Relaxed crystal structures

CeFeB4 (Pbam), relaxed in r2SCAN:
{"group": "Pbam", "cell": {"a": 5.955, "b": 11.531, "c": 3.533}, "sites": [["Ce", "4g", 0.1258, 0.1504, 0], ["Fe", "4g", 0.1268, 0.4164, 0], ["B", "4h", 0.0245, 0.6898, 0.5], ["B", "4h", 0.1122, 0.5461, 0.5], ["B", "4h", 0.1403, 0.9668, 0.5], ["B", "4h", 0.2211, 0.817, 0.5]]}

CrFeSb4 (P2/m), relaxed in r2SCAN:
{"group": "P2/m", "cell": {"a": 5.953, "b": 3.28, "c": 6.76, "beta": 90.03}, "sites": [["Cr", "1a", 0, 0, 0], ["Fe", "1h", 0.5, 0.5, 0.5], ["Sb", "2m", 0.1933, 0, 0.3689], ["Sb", "2n", 0.3269, 0.5, 0.8512]]}
